Relaxed structures from a DFT study of an O vacancy in a stack of amorphous Ta2O5 between TiN(001) electrodes with 5.2 more O per nm²

They can include metastable forms and reference structures, such as a clean host or a free molecule. Learned potentials proposed many of the starting structures, and made any amorphous part.

A periodic cell (N65O111Ta40Ti65), relaxed in r2SCAN:
281
Lattice="10.79 0 0 0 10.79 0 -1.1909 1.031 29.9205" pbc="T T T"
Ti 9.647 1.379 0.042
Ti 10.448 7.938 0.023
Ti 7.132 2.943 0.101
Ti 0.601 3.816 0.105
Ti 6.351 7.179 0.092
Ti 1.341 10.466 0.131
N 2.617 4.242 0.222
N 8.407 7.543 0.24
N 7.565 0.9 0.299
N 0.968 1.759 0.297
N 5.063 2.559 0.258
N 9.228 3.373 0.305
N 6.772 5.04 0.281
N 0.096 5.912 0.255
N 4.229 6.76 0.253
N 1.798 8.413 0.284
N 5.944 9.244 0.278
N 10.066 10.046 0.292
N 3.413 0.124 0.386
Ti 5.504 0.505 0.388
N 5.503 0.51 2.33
N 9.657 1.337 2.33
N 7.153 2.989 2.304
Ti 9.228 3.427 2.346
N 0.528 3.835 2.296
Ti 2.615 4.24 2.314
N 4.669 4.663 2.3
Ti 6.751 5.078 2.321
N 8.821 5.482 2.319
Ti 0.099 5.909 2.311
N 2.178 6.316 2.303
Ti 4.237 6.72 2.303
N 6.329 7.137 2.287
Ti 8.411 7.546 2.329
N 10.48 7.97 2.295
Ti 1.786 8.38 2.329
N 3.843 8.807 2.325
N 7.993 9.629 2.315
Ti 10.064 10.04 2.339
N 1.339 10.464 2.307
Ti 3.384 0.102 2.388
Ti 7.621 0.913 2.381
Ti 0.949 1.761 2.354
N 3.009 2.178 2.372
Ti 5.046 2.627 2.361
Ti 5.916 9.179 2.367
Ti 5.505 0.498 4.412
N 9.228 3.415 4.45
N 2.597 4.247 4.424
N 0.096 5.906 4.419
N 4.253 6.728 4.436
Ti 6.327 7.148 4.426
N 8.396 7.559 4.447
N 1.758 8.39 4.433
Ti 1.342 10.461 4.439
N 7.577 0.919 4.477
Ti 9.643 1.34 4.469
N 0.93 1.753 4.451
Ti 3.015 2.175 4.516
N 5.084 2.585 4.464
Ti 7.154 2.998 4.465
Ti 0.511 3.844 4.46
Ti 4.667 4.663 4.458
N 6.739 5.072 4.461
Ti 8.81 5.486 4.455
Ti 2.176 6.317 4.466
Ti 10.466 7.969 4.462
Ti 3.839 8.797 4.478
N 5.915 9.215 4.46
Ti 7.988 9.634 4.46
N 10.058 10.053 4.455
N 3.419 10.879 4.476
Ti 0.91 1.708 6.545
Ti 2.619 4.249 6.537
Ti 0.06 5.931 6.524
Ti 4.284 6.712 6.548
Ti 1.752 8.414 6.528
N 5.503 0.503 6.587
Ti 7.581 0.911 6.578
N 9.639 1.342 6.635
N 3.01 2.163 6.624
Ti 5.121 2.577 6.579
N 7.155 2.998 6.631
Ti 9.189 3.419 6.561
N 0.51 3.833 6.563
N 4.674 4.649 6.623
Ti 6.732 5.091 6.59
N 8.797 5.497 6.607
N 2.174 6.318 6.589
N 6.318 7.144 6.593
Ti 8.356 7.556 6.578
N 10.457 7.989 6.592
N 3.834 8.795 6.586
Ti 5.916 9.224 6.571
N 7.984 9.641 6.616
Ti 10.054 10.066 6.562
N 1.34 10.464 6.594
Ti 3.422 10.875 6.564
N 0.952 1.763 8.619
Ti 2.992 2.157 8.632
N 5.102 2.545 8.646
N 9.232 3.434 8.592
Ti 0.499 3.874 8.6
N 2.576 4.222 8.588
N 0.082 5.933 8.563
N 4.245 6.703 8.639
N 8.362 7.564 8.626
N 1.734 8.379 8.59
N 5.89 9.223 8.583
N 3.411 10.885 8.636
N 7.578 0.921 8.695
N 6.724 5.095 8.701
Ti 2.174 6.292 8.723
Ti -0.283 7.984 8.719
Ti 3.798 8.757 8.71
N 10.055 10.084 8.669
Ti 7.193 2.987 8.832
Ti 9.704 1.347 8.915
Ti 4.638 4.613 8.923
Ti 7.98 9.656 8.906
Ti 1.325 10.464 8.933
Ti 5.493 0.485 8.966
Ti 8.787 5.542 8.951
Ti 6.264 7.169 9.003
O 0.304 4.096 10.504
O 2.216 6.093 10.648
O -0.351 7.979 10.618
O 3.631 8.87 10.562
O 7.472 3.114 10.702
O 4.349 4.211 10.715
O 7.711 9.57 10.721
O 1.578 10.472 10.706
O 5.215 11.025 10.721
O 10.118 1.551 10.813
O 8.896 5.785 10.798
O 6.12 7.505 10.77
O 3.145 1.74 11.13
Ta 3.411 10.491 11.418
Ta 0.093 2.927 11.815
Ta 9.722 7.046 11.99
Ta 6.659 8.817 12.121
Ta 3.907 3.136 12.236
Ta 2.166 5.727 12.405
O 5.689 2.662 12.533
Ta 7.444 3.436 12.513
O 1.839 3.6 12.56
O 9.442 3.639 12.694
O 8.062 7.701 12.725
O 0.3 5.95 12.805
O 4.706 9.634 12.774
O 2.771 7.382 12.976
O 6.832 5.129 13.05
O 3.863 4.943 13.21
O -0.255 8.535 13.162
O 2.32 10.141 13.247
O 7.309 10.292 13.28
O 5.502 7.559 13.521
O 3.732 1.971 13.976
O 7.82 2.19 13.953
Ta 3.815 8.512 14.138
Ta 0.645 9.738 14.126
O 9.937 11.043 14.087
Ta 5.716 5.799 14.491
Ta 8.077 11.286 14.666
O 1.713 8.314 15.044
O 5.575 3.956 15.183
O 4.205 6.861 15.42
Ta 4.588 2.365 15.541
O 7.103 6.471 15.515
O 6.066 1.001 15.618
O 4.213 9.718 15.561
O 7.408 9.708 15.792
O 9.701 7.824 15.935
O 3.118 3.449 16.123
O 0.401 10.066 16.106
O 0.941 5.76 16.419
O 8.943 1.038 16.522
O 0.688 2.51 16.584
Ta 7.922 8.061 16.584
Ta 0.766 7.597 16.677
Ta 5.442 10.304 16.979
O 5.822 8.365 17.142
Ta 0.143 0.85 17.166
O 4.215 1.271 17.252
Ta 1.799 4.144 17.279
O 5.525 5.445 17.413
Ta 4.149 6.899 17.501
O 2.537 7.925 17.456
O 7.717 3.249 17.552
O 3.033 5.424 17.946
O 8.283 6.476 17.941
Ta 7.164 4.985 18.084
O 8.467 8.94 18.14
O 1.647 11.153 18.211
O 6.762 11.164 18.185
Ta 8.158 1.571 18.369
O 0.054 7.762 18.456
O 4.228 10.049 18.596
O 2.562 2.877 18.722
O 0.475 4.24 18.738
O 9.952 1.033 18.798
Ta 3.212 1.016 19.112
O 4.665 7.426 19.194
Ta 9.252 7.818 19.576
O 6.954 4.901 19.852
O 8.131 2.361 20.106
O 4.728 1.4 20.297
Ta 1.232 3.519 20.303
O 7.299 7.915 20.323
Ta 3.73 8.728 20.256
O 9.116 6.256 20.567
O 2.719 10.372 20.649
O 1.892 1.73 20.73
O 2.429 4.739 20.908
O 2.737 7.408 21.048
O 9.469 9.069 20.98
O 7.047 10.707 21.002
O -0.397 3.48 21.262
Ta 7.191 6.296 21.422
O 5.324 5.97 21.478
O 4.927 9.002 21.578
Ta 8.567 3.129 21.846
Ta 5.678 0.983 21.916
Ta 7.825 9.316 22
Ta 3.519 5.853 22.17
O 6.729 2.394 22.327
O 7.998 4.799 22.417
Ta 2.124 11.452 22.445
O 7.297 7.616 22.83
O 4.076 1.372 22.941
O 3.977 4.287 23.124
O 0.474 10.987 23.079
O 1.774 5.897 23.198
O 9.217 2.168 23.298
O 1.883 2.368 23.301
O 8.755 10.173 23.34
O 6.029 10.266 23.301
O 4.115 7.23 23.413
O 2.964 9.91 23.413
Ta 4.557 9.035 23.695
Ta 3.357 2.945 24.4
Ta 9.74 11.495 24.435
Ta 1.397 5.931 24.971
O 0.482 7.639 25.008
O 5.188 3.044 25.267
O 2.464 4.26 25.346
O -0.216 5.07 25.482
O 4.766 8.707 25.537
O 0.34 1.383 25.553
O 3.042 1.46 25.7
O 8.397 1.264 25.753
O 7.9 4.27 25.87
O 9.582 10.012 25.859
O 5.519 5.909 25.977
O 2.696 6.908 25.996
O 1.333 9.846 26.325
Ta 6.116 4.172 26.367
O 9.219 7.233 26.39
Ta -0.06 8.578 26.544
Ta 9.165 5.45 26.742
Ta 4.375 7.201 26.734
Ta 1.701 11.678 26.863
Ta 8.811 11.213 27.428
O 1.897 2.541 28.041
O 0.791 7.624 28.041
O 5.853 3.746 28.128
O 3.712 5.884 28.117
O 7.647 6.021 28.056
O 9.379 9.272 28.147
O 7.089 10.728 28.096
O -0.06 11.489 28.13
O 8.547 2.209 28.194
O -0.63 4.85 28.19
O 5.035 8.19 28.182
O 2.74 10.563 28.197
Ti 1.849 3.091 29.723
Ti 7.609 6.413 29.776
Ti 1.004 7.423 29.821
Ti 2.679 9.938 29.848
Ti 3.479 5.683 29.854
Ti 6.78 10.682 29.902

A periodic cell (N65O111Ta40Ti65), relaxed in r2SCAN:
281
Lattice="10.79 0 0 0 10.79 0 -1.1909 1.031 29.9205" pbc="T T T"
Ti 10.439 7.936 0.043
Ti 7.96 9.65 0.005
Ti 9.638 1.378 0.056
Ti 7.123 2.943 0.12
Ti 0.592 3.816 0.119
Ti 6.341 7.177 0.105
Ti 1.331 10.466 0.149
N 2.608 4.241 0.238
N 7.556 0.899 0.316
N 0.96 1.758 0.312
N 5.052 2.559 0.273
N 9.222 3.373 0.318
N 6.763 5.04 0.293
N 0.09 5.911 0.269
N 4.219 6.76 0.268
N 8.398 7.541 0.255
N 1.79 8.412 0.3
N 5.932 9.244 0.292
N 10.058 10.045 0.307
N 3.405 0.125 0.401
Ti 5.495 0.507 0.406
N 5.494 0.509 2.349
N 9.649 1.336 2.347
N 7.144 2.989 2.317
N 0.52 3.834 2.313
Ti 2.605 4.239 2.333
N 4.66 4.662 2.314
Ti 6.744 5.078 2.336
N 8.813 5.481 2.336
Ti 0.091 5.906 2.329
N 2.17 6.315 2.323
Ti 4.229 6.72 2.319
N 6.32 7.136 2.301
Ti 8.402 7.544 2.346
N 10.472 7.968 2.312
Ti 1.78 8.379 2.346
N 3.835 8.807 2.345
N 7.984 9.628 2.332
N 1.331 10.463 2.324
Ti 3.375 0.101 2.407
Ti 7.614 0.913 2.4
Ti 0.942 1.762 2.373
N 3 2.177 2.393
Ti 5.036 2.626 2.38
Ti 9.221 3.426 2.363
Ti 5.905 9.177 2.384
Ti 10.057 10.04 2.357
Ti 5.497 0.499 4.434
N 2.589 4.245 4.447
N 0.089 5.903 4.439
Ti 6.32 7.146 4.442
N 7.569 0.92 4.495
Ti 9.635 1.341 4.488
N 0.923 1.751 4.473
Ti 3.007 2.174 4.538
N 5.076 2.584 4.487
Ti 7.146 2.999 4.473
N 9.22 3.414 4.47
Ti 0.504 3.843 4.48
Ti 4.659 4.66 4.476
N 6.731 5.071 4.479
Ti 8.803 5.483 4.473
Ti 2.168 6.314 4.488
N 4.245 6.726 4.455
N 8.389 7.557 4.463
Ti 10.46 7.965 4.479
N 1.751 8.388 4.452
Ti 3.831 8.795 4.501
N 5.907 9.214 4.476
Ti 7.981 9.633 4.479
N 10.051 10.052 4.472
Ti 1.335 10.46 4.457
N 3.412 10.879 4.498
Ti 0.056 5.926 6.547
Ti 1.746 8.412 6.548
N 5.497 0.503 6.612
Ti 7.575 0.918 6.592
Ti 0.905 1.709 6.57
Ti 5.115 2.581 6.605
N 7.147 3 6.647
Ti 9.176 3.419 6.585
N 0.502 3.829 6.59
Ti 2.611 4.241 6.564
N 4.666 4.647 6.643
Ti 6.726 5.089 6.614
N 8.79 5.495 6.629
N 2.168 6.314 6.613
Ti 4.278 6.707 6.568
N 6.311 7.141 6.61
Ti 8.349 7.551 6.593
N 10.452 7.985 6.61
N 3.828 8.793 6.605
Ti 5.911 9.218 6.587
N 7.979 9.64 6.633
Ti 10.052 10.063 6.577
N 1.335 10.463 6.615
Ti 3.412 10.877 6.589
N 9.632 1.341 6.651
N 3.005 2.161 6.655
N 0.945 1.759 8.644
N 9.21 3.433 8.613
Ti 0.493 3.87 8.64
N 2.566 4.219 8.618
N 0.074 5.93 8.588
N 8.357 7.56 8.642
N 1.73 8.377 8.612
N 5.889 9.214 8.6
N 7.573 0.929 8.717
Ti 2.985 2.151 8.683
N 5.101 2.545 8.667
N 6.718 5.102 8.723
N 4.243 6.701 8.666
Ti -0.283 7.983 8.741
Ti 3.793 8.753 8.713
N 10.053 10.079 8.681
N 3.409 10.878 8.671
Ti 2.167 6.287 8.754
Ti 9.68 1.341 8.924
Ti 7.191 3 8.915
Ti 7.984 9.645 8.895
Ti 5.507 0.489 8.964
Ti 4.632 4.615 8.952
Ti 8.78 5.551 8.973
Ti 6.256 7.176 9.043
Ti 1.317 10.464 8.968
O 0.25 4.064 10.526
O -0.336 7.983 10.637
O 3.637 8.85 10.58
O 4.35 4.222 10.735
O 2.187 6.08 10.682
O 7.75 9.541 10.71
O 1.592 10.477 10.737
O 5.254 11.016 10.731
O 10.044 1.533 10.805
O 7.413 3.185 10.761
O 8.879 5.822 10.83
O 6.128 7.528 10.825
O 3.158 1.744 11.088
Ta 3.459 10.482 11.398
Ta 0.018 2.89 11.843
Ta 9.715 7.067 12.014
Ta 6.7 8.853 12.132
Ta 3.856 3.142 12.246
Ta 2.13 5.723 12.444
O 1.765 3.564 12.547
O 5.639 2.672 12.579
Ta 7.367 3.497 12.603
O 9.386 3.664 12.692
O 8.087 7.746 12.787
O 4.796 9.584 12.774
O 0.271 5.991 12.871
O 2.807 7.361 13.021
O 7.41 10.465 13.109
O 3.752 4.888 13.225
O 6.79 5.174 13.22
O -0.244 8.623 13.152
O 2.454 10.112 13.227
O 5.593 7.565 13.728
O 10.205 0.531 13.766
O 3.632 1.995 13.999
O 7.793 2.279 14.026
Ta 0.747 9.788 14.055
Ta 3.861 8.505 14.157
Ta 8.404 0.546 14.421
Ta 5.789 5.841 14.774
O 5.606 3.892 15.148
O 1.738 8.373 15.057
O 8.217 9.671 15.379
Ta 4.548 2.378 15.532
O 4.15 6.862 15.488
O 5.912 0.931 15.62
O 4.143 9.682 15.623
O 7.315 6.428 15.679
O 9.893 7.672 15.896
O 0.325 10.211 15.939
O 3.173 3.573 16.178
O 1.089 5.675 16.342
O 8.971 1.181 16.402
O 0.726 2.529 16.534
Ta 0.817 7.505 16.626
Ta 8.113 8.256 16.567
O 6.243 8.767 16.949
Ta 5.31 10.448 16.999
Ta 0.11 0.882 17.122
O 5.497 5.498 17.065
O 4.094 1.359 17.283
Ta 1.748 4.075 17.285
O 7.819 3.449 17.423
Ta 3.963 6.73 17.539
O 2.556 7.968 17.486
Ta 7.234 5.208 17.758
O 8.426 6.654 17.939
O 8.768 9.125 18.063
O 6.75 11.32 18.108
Ta 8.141 1.727 18.238
O 2.976 5.346 18.206
O 1.574 11.111 18.177
O 0.165 7.65 18.44
O 4.158 10.083 18.583
O 9.898 1.155 18.736
O 0.409 4.235 18.733
O 2.468 2.84 18.751
O 4.793 7.533 18.973
Ta 3.109 0.996 19.147
O 6.889 5.142 19.505
Ta 9.359 7.807 19.52
O 8.018 2.463 20.002
O 7.377 7.969 20.183
Ta 3.734 8.715 20.159
O 4.65 1.324 20.302
Ta 1.143 3.477 20.302
O 9.147 6.257 20.51
O 2.638 10.29 20.617
O 1.812 1.667 20.726
O 2.812 7.307 20.878
O 2.33 4.666 20.962
O 9.56 9.05 20.966
O 7.081 10.693 21.003
O -0.482 3.401 21.247
Ta 7.167 6.321 21.228
O 5.306 5.946 21.34
O 4.887 9.052 21.5
Ta 8.467 3.073 21.79
Ta 5.633 0.888 21.903
Ta 7.918 9.298 21.937
Ta 3.525 5.807 22.115
O 7.882 4.765 22.213
O 6.663 2.323 22.297
Ta 2.082 11.406 22.451
O 7.311 7.593 22.676
O 4.04 1.317 22.938
O 3.987 4.253 23.074
O 0.441 10.969 23.105
O 1.805 5.958 23.171
O 9.137 2.146 23.287
O 1.863 2.34 23.28
O 4.167 7.191 23.324
O 5.984 10.226 23.305
O 8.742 10.151 23.346
O 2.921 9.847 23.383
Ta 4.53 8.997 23.675
Ta 3.343 2.922 24.372
Ta 9.685 11.509 24.447
Ta 1.388 5.944 24.941
O 0.469 7.647 25.009
O 5.163 3.044 25.265
O 2.443 4.254 25.281
O -0.224 5.079 25.472
O 4.712 8.667 25.512
O 0.295 1.393 25.561
O 3.005 1.465 25.69
O 8.353 1.254 25.771
O 7.89 4.269 25.879
O 9.556 10.012 25.876
O 5.509 5.899 26.003
O 2.684 6.88 25.986
O 1.312 9.853 26.322
Ta 6.104 4.156 26.375
O 9.214 7.229 26.399
Ta -0.078 8.58 26.551
Ta 9.165 5.443 26.747
Ta 4.354 7.18 26.759
Ta 1.668 11.683 26.864
Ta 8.795 11.204 27.449
O 1.882 2.54 28.049
O 0.785 7.636 28.048
O 5.842 3.743 28.137
O 3.686 5.883 28.132
O 7.651 6.021 28.068
O 7.075 10.722 28.117
O -0.074 11.487 28.143
O 8.535 2.206 28.207
O -0.632 4.848 28.198
O 5.022 8.191 28.187
O 9.369 9.269 28.163
O 2.715 10.57 28.202
Ti 1.839 3.088 29.732
Ti 7.603 6.412 29.786
Ti 0.995 7.427 29.83
Ti 3.466 5.679 29.88
Ti 2.67 9.944 29.852

A periodic cell (N65O111Ta40Ti65), relaxed in r2SCAN:
281
Lattice="10.79 0 0 0 10.79 0 -1.1909 1.031 29.9205" pbc="T T T"
Ti 10.436 7.935 0.046
Ti 7.957 9.648 0.008
Ti 9.636 1.377 0.059
Ti 7.12 2.942 0.122
Ti 0.591 3.815 0.121
Ti 6.339 7.174 0.11
N 2.605 4.239 0.243
Ti 1.328 10.464 0.151
N 7.553 0.898 0.319
N 0.958 1.756 0.314
N 5.049 2.558 0.277
N 9.219 3.372 0.321
N 6.76 5.038 0.298
N 0.088 5.91 0.273
N 4.216 6.759 0.273
N 8.395 7.539 0.259
N 1.787 8.412 0.303
N 5.93 9.243 0.295
N 10.055 10.044 0.31
N 3.403 0.123 0.404
Ti 5.493 0.506 0.41
N 9.648 1.335 2.35
N 7.142 2.988 2.321
N 0.518 3.832 2.316
Ti 2.602 4.237 2.337
N 4.657 4.66 2.318
Ti 6.742 5.076 2.34
N 8.811 5.479 2.34
Ti 0.089 5.905 2.333
N 2.168 6.313 2.327
Ti 4.226 6.719 2.323
N 6.318 7.135 2.305
Ti 8.4 7.543 2.35
N 10.47 7.967 2.315
Ti 1.778 8.378 2.35
N 3.833 8.805 2.349
N 7.982 9.627 2.335
N 1.329 10.462 2.327
Ti 3.373 0.099 2.41
N 5.492 0.508 2.352
Ti 7.612 0.912 2.403
Ti 0.939 1.76 2.375
N 2.998 2.176 2.397
Ti 5.034 2.624 2.385
Ti 9.219 3.425 2.366
Ti 5.903 9.176 2.388
Ti 10.055 10.039 2.36
Ti 5.495 0.498 4.438
N 0.087 5.902 4.443
Ti 6.318 7.144 4.446
N 7.568 0.919 4.498
Ti 9.634 1.34 4.491
N 0.921 1.75 4.476
Ti 3.005 2.172 4.542
N 5.075 2.583 4.491
Ti 7.144 2.998 4.477
N 9.219 3.413 4.474
Ti 0.502 3.841 4.483
N 2.587 4.244 4.451
Ti 4.657 4.659 4.479
N 6.73 5.069 4.483
Ti 8.802 5.482 4.477
Ti 2.166 6.312 4.491
N 4.243 6.724 4.459
N 8.388 7.556 4.467
Ti 10.459 7.965 4.483
N 1.749 8.387 4.456
Ti 3.829 8.794 4.505
N 5.906 9.212 4.48
Ti 7.98 9.631 4.483
N 10.05 10.05 4.476
Ti 1.333 10.459 4.461
N 3.411 10.878 4.502
N 5.495 0.502 6.616
Ti 7.574 0.917 6.595
Ti 0.904 1.708 6.573
Ti 5.114 2.58 6.609
Ti 9.175 3.418 6.588
N 0.5 3.828 6.593
Ti 2.609 4.24 6.567
N 4.665 4.646 6.647
Ti 6.725 5.088 6.617
N 8.789 5.493 6.632
Ti 0.055 5.924 6.551
N 2.167 6.313 6.617
Ti 4.277 6.706 6.572
N 6.31 7.14 6.614
Ti 8.348 7.549 6.596
N 10.451 7.984 6.613
Ti 1.745 8.41 6.552
N 3.826 8.791 6.609
Ti 5.909 9.216 6.591
N 7.978 9.639 6.636
Ti 10.051 10.063 6.581
N 1.334 10.462 6.618
Ti 3.411 10.875 6.593
N 9.631 1.34 6.654
N 3.003 2.159 6.659
N 7.146 2.999 6.651
N 0.944 1.757 8.647
N 9.21 3.432 8.616
Ti 0.491 3.868 8.643
N 2.565 4.218 8.621
N 0.073 5.928 8.592
N 8.357 7.558 8.646
N 1.729 8.376 8.615
N 5.888 9.213 8.603
N 7.573 0.928 8.72
Ti 2.984 2.15 8.685
N 5.1 2.545 8.671
N 6.717 5.101 8.727
N 4.242 6.7 8.67
Ti -0.283 7.983 8.743
Ti 3.792 8.751 8.717
N 10.053 10.078 8.684
N 3.408 10.876 8.678
Ti 2.165 6.285 8.758
Ti 9.678 1.34 8.928
Ti 7.19 3 8.916
Ti 7.984 9.644 8.898
Ti 5.507 0.489 8.965
Ti 4.63 4.614 8.956
Ti 8.781 5.55 8.977
Ti 6.256 7.175 9.046
Ti 1.316 10.463 8.972
O 0.254 4.06 10.531
O -0.335 7.982 10.639
O 3.638 8.848 10.582
O 4.348 4.223 10.74
O 2.184 6.079 10.685
O 7.752 9.54 10.713
O 1.591 10.476 10.741
O 5.255 11.018 10.732
O 10.043 1.533 10.807
O 7.416 3.184 10.761
O 8.883 5.82 10.835
O 6.131 7.527 10.828
O 3.157 1.744 11.098
Ta 3.461 10.482 11.396
Ta 0.022 2.886 11.848
Ta 9.719 7.067 12.017
Ta 6.704 8.851 12.135
Ta 3.858 3.142 12.251
Ta 2.134 5.722 12.448
O 5.643 2.673 12.58
Ta 7.37 3.499 12.602
O 1.768 3.565 12.553
O 9.39 3.664 12.694
O 8.092 7.745 12.792
O 4.801 9.585 12.772
O 0.278 5.995 12.879
O 2.819 7.359 13.017
O -0.241 8.63 13.149
O 7.413 10.465 13.111
O 3.757 4.888 13.234
O 6.789 5.176 13.216
O 2.462 10.116 13.226
O 5.598 7.567 13.727
O 10.209 0.54 13.758
O 3.64 1.995 14.007
O 7.796 2.28 14.026
Ta 0.751 9.797 14.047
Ta 3.865 8.508 14.155
Ta 8.409 0.548 14.419
Ta 5.786 5.841 14.771
O 1.744 8.376 15.043
O 5.617 3.891 15.15
O 8.226 9.67 15.376
Ta 4.562 2.376 15.536
O 4.156 6.866 15.487
O 5.926 0.928 15.626
O 4.153 9.683 15.624
O 7.316 6.423 15.678
O 9.902 7.666 15.883
O 0.333 10.219 15.93
O 3.19 3.571 16.187
O 1.104 5.663 16.317
O 8.978 1.181 16.399
O 0.735 2.532 16.536
Ta 0.829 7.491 16.603
Ta 8.123 8.252 16.558
O 6.253 8.763 16.951
Ta 5.317 10.443 17.004
Ta 0.12 0.883 17.121
O 5.495 5.502 17.064
O 4.109 1.361 17.29
Ta 1.761 4.076 17.284
O 7.813 3.443 17.421
Ta 3.97 6.741 17.543
O 2.56 7.972 17.466
Ta 7.235 5.204 17.747
O 8.44 6.641 17.926
O 8.789 9.111 18.054
O 6.762 11.306 18.115
Ta 8.146 1.721 18.235
O 2.977 5.359 18.205
O 1.585 11.117 18.172
O 0.184 7.618 18.421
O 4.161 10.082 18.584
O 9.903 1.152 18.733
O 0.418 4.242 18.731
O 2.48 2.849 18.756
O 4.792 7.544 18.982
Ta 3.118 1.003 19.151
O 6.89 5.148 19.496
Ta 9.383 7.777 19.498
O 8.02 2.453 20
O 7.406 7.962 20.171
Ta 3.744 8.735 20.176
O 4.657 1.302 20.309
Ta 1.147 3.489 20.303
O 9.162 6.238 20.5
O 2.63 10.295 20.614
O 1.816 1.679 20.724
O 2.822 7.325 20.89
O 9.612 9.033 20.939
O 2.331 4.681 20.967
O 7.094 10.671 21.04
O -0.481 3.396 21.244
Ta 7.175 6.315 21.22
O 5.315 5.959 21.346
O 4.887 9.096 21.524
Ta 8.466 3.064 21.788
Ta 5.63 0.868 21.926
Ta 7.984 9.276 21.911
Ta 3.53 5.822 22.126
O 7.879 4.757 22.205
O 6.665 2.309 22.296
Ta 2.071 11.423 22.45
O 7.348 7.593 22.662
O 4.021 1.346 22.926
O 3.987 4.265 23.081
O 0.428 10.981 23.099
O 1.806 5.97 23.174
O 9.132 2.142 23.289
O 1.843 2.353 23.283
O 4.173 7.205 23.33
O 8.75 10.136 23.348
O 2.901 9.868 23.394
O 5.931 10.271 23.373
Ta 4.506 9.018 23.705
Ta 3.336 2.924 24.367
Ta 9.682 11.506 24.45
Ta 1.379 5.941 24.942
O 0.462 7.646 25.012
O 5.154 3.047 25.269
O 2.433 4.253 25.279
O -0.236 5.078 25.469
O 4.675 8.677 25.539
O 0.29 1.389 25.562
O 2.999 1.466 25.686
O 8.349 1.252 25.774
O 7.88 4.269 25.882
O 9.552 10.01 25.88
O 5.499 5.903 26.007
O 2.67 6.869 25.996
O 1.309 9.852 26.325
Ta 6.095 4.159 26.378
O 9.21 7.227 26.406
Ta -0.081 8.579 26.556
Ta 9.159 5.441 26.75
Ta 4.34 7.174 26.77
Ta 1.666 11.682 26.865
Ta 8.791 11.203 27.452
O 1.881 2.538 28.051
O 5.836 3.743 28.14
O 3.677 5.88 28.141
O 7.645 6.019 28.072
O 0.783 7.636 28.053
O 7.072 10.72 28.121
O -0.076 11.486 28.145
O 8.533 2.205 28.21
O -0.635 4.848 28.2
O 5.019 8.184 28.195
O 9.366 9.268 28.166
O 2.713 10.569 28.204
Ti 1.836 3.086 29.734
Ti 7.6 6.41 29.79
Ti 0.993 7.426 29.834
Ti 3.461 5.676 29.891
Ti 2.668 9.944 29.854
